Relaxed surfaces of In4Te3Se (P2/c)

Miller indices refer to the conventional cell with roughly a = 7.6 Å, b = 8.8 Å, c = 7.6 Å, beta = 110.3°. A slab's termination, or an adsorbate's site, needn't be the most stable one. Unless it was free, the lattice is the bulk crystal's, which may come from another functional.

A (10-1) slab (16 In, 4 Se and 12 Te atoms), relaxed in r2SCAN+rVV10:
32
Lattice="8.6002 0 0 0 8.6446 0 0 0 23.7011" pbc="T T F"
Te 7.585 3.337 6.955
Te 3.167 7.496 6.955
Te 7.568 7.517 7.001
In 5.336 1.13 7.23
Se 3.147 3.365 7.246
In 1.11 1.14 7.287
In 5.32 5.379 7.32
In 1.115 5.383 7.483
In 3.179 3.295 10.048
In 7.557 7.543 10.042
In 7.57 3.297 10.112
Se 1.094 5.401 10.24
In 3.175 7.531 10.162
Te 1.082 1.103 10.318
Te 5.361 1.102 10.27
Te 5.361 5.403 10.328
Te 3.216 3.241 13.373
Te 3.217 7.542 13.432
Te 7.496 7.541 13.383
In 5.402 1.114 13.539
Se 7.483 3.244 13.461
In 1.008 5.348 13.589
In 1.021 1.101 13.659
In 5.398 5.349 13.653
In 7.462 3.261 16.218
In 3.257 3.266 16.381
In 7.467 7.504 16.414
Se 5.431 5.28 16.455
In 3.241 7.514 16.471
Te 1.01 1.127 16.7
Te 5.41 1.149 16.746
Te 0.992 5.307 16.746

A (121) slab (32 In, 8 Se and 24 Te atoms), relaxed in r2SCAN+rVV10 with the first 32 atoms held:
64
Lattice="12.1939 0 0 0.0162 12.2256 0 0 0 23.6476" pbc="T T F"
In 6.099 1.43 10.233
In 9.149 4.607 10.218
Te 3.068 1.526 10.309
Te 9.146 1.526 10.29
Te 0.023 4.583 10.309
Te 6.101 4.583 10.29
Se 3.082 7.639 10.315
Te 9.16 7.639 10.296
In 0.099 7.663 10.31
In 6.048 7.735 10.292
In 3.137 10.599 10.307
Te 0.026 10.695 10.303
Se 6.104 10.695 10.284
In 9.086 10.671 10.289
In 0.02 1.502 10.381
In 3.07 4.678 10.366
Te 6.119 1.522 13.344
In 3.007 1.618 13.34
Se 3.063 4.579 13.333
In 6.045 4.555 13.338
In 3.074 7.539 13.281
Te 6.121 7.635 13.339
Te 3.077 10.691 13.339
In 6.124 10.715 13.267
Se 0.041 1.522 13.363
In 9.252 1.546 13.358
In 0.096 4.482 13.356
Te 9.179 4.578 13.352
Te 0.043 7.635 13.357
In 9.19 7.611 13.429
Te 9.192 10.691 13.357
In 0.046 10.787 13.415
Te 12.173 1.577 7.003
Te 0.018 7.576 7.027
Te 9.089 10.724 7.047
Te 3.041 4.577 7.053
Te 6.111 7.676 7.117
Te 3.145 10.696 7.094
In 3.127 1.55 7.303
Se 6.137 1.481 7.312
In 9.098 1.594 7.308
In 6.178 4.499 7.263
Se 9.177 4.539 7.275
In 12.133 4.552 7.325
In 9.157 7.542 7.306
In 12.194 10.719 7.275
In 3.075 7.6 7.457
In 6.134 10.787 7.471
In 0.01 1.43 16.177
In 3.069 4.618 16.191
In 9.181 4.676 16.341
In 6.205 7.665 16.322
In 9.241 10.623 16.34
In 3.017 10.668 16.345
Se 12.201 10.737 16.336
In 6.145 1.498 16.372
Se 9.162 7.679 16.373
In 12.161 7.719 16.385
Te 0.033 4.542 16.531
Te 2.999 1.521 16.553
Te 9.249 1.494 16.601
Te 6.126 4.641 16.62
Te 3.104 7.64 16.595
Te 6.166 10.64 16.645

A (111) slab (24 In, 6 Se and 18 Te atoms), relaxed in r2SCAN+rVV10:
48
Lattice="11.4231 0 0 4.8895 10.3333 0 0 0 25.0751" pbc="T T F"
Te 9.757 1.101 6.879
Te 6.904 5.753 6.914
In 5.171 8.684 6.989
In 8.094 3.274 7.637
Te 14.052 7.117 7.952
In 4.447 4.543 8.213
Se 5.88 1.866 8.296
In 12.468 9.778 8.274
Te 1.868 2.972 8.959
Se 10.072 8.169 9.137
In 3.646 0.374 9.334
In 11.766 5.729 9.341
In 10.874 1.407 9.642
In 7.715 6.668 9.709
Te 5.974 9.165 9.983
Te 9.302 4.054 10.177
In 14.902 7.606 10.877
In 6.801 2.493 11.033
Te 5.258 5.149 11.043
Te 13.481 10.305 11.103
In 2.67 3.584 11.835
In 11.016 8.674 11.815
Se 12.631 6.154 11.985
Te 4.451 1.017 12.145
Te 8.632 7.256 12.93
Se 11.876 2.118 13.09
In 10.413 4.688 13.24
In 6.957 9.932 13.26
Te 7.825 3.124 14.032
In 6.282 5.779 14.042
Te 4.492 8.3 13.972
In 9.604 0.667 14.198
Te 3.781 4.219 14.899
Te 11.999 9.441 15.092
In 5.369 1.604 15.366
In 13.633 6.866 15.433
In 1.318 2.543 15.734
In 9.438 7.898 15.741
Se 3.012 0.104 15.938
Te 11.215 5.3 16.117
Se 7.204 6.406 16.779
In 5.506 8.828 16.801
In 8.637 3.73 16.863
Te 10.455 1.156 17.123
In 4.99 4.999 17.438
In 12.803 9.922 18.086
Te 6.18 2.52 18.161
Te 14.75 7.172 18.197

A (001) slab (16 In, 4 Se and 12 Te atoms), relaxed in r2SCAN+rVV10:
32
Lattice="7.4671 0 0 0 8.6446 0 0 0 28.5302" pbc="T T F"
In 6.868 7.576 7.152
In 6.464 3.254 7.274
Te 0.587 5.363 9.045
Te 0.559 1.138 9.052
Te 4.325 7.539 9.075
Se 4.374 3.275 9.335
In 5.527 1.107 10.602
In 1.946 3.299 10.744
In 5.536 5.387 10.665
In 1.829 7.541 10.728
Te 3.119 1.098 12.594
Te 6.798 3.27 12.573
Se 3.101 5.375 12.641
Te 6.802 7.541 12.57
In 0.704 5.332 14.24
In 4.323 7.485 14.232
In 0.617 1.159 14.299
In 4.236 3.313 14.29
Se 1.838 3.269 15.889
Te 1.82 7.546 15.937
Te 5.604 1.104 15.961
Te 5.609 5.374 15.957
In 3.11 1.104 17.802
In 2.993 5.345 17.786
In 6.87 3.258 17.866
In 6.88 7.537 17.928
Se 0.566 5.369 19.195
Te 0.615 1.106 19.455
Te 4.352 3.281 19.485
Te 4.38 7.507 19.479
In 5.942 5.39 21.256
In 5.539 1.069 21.378
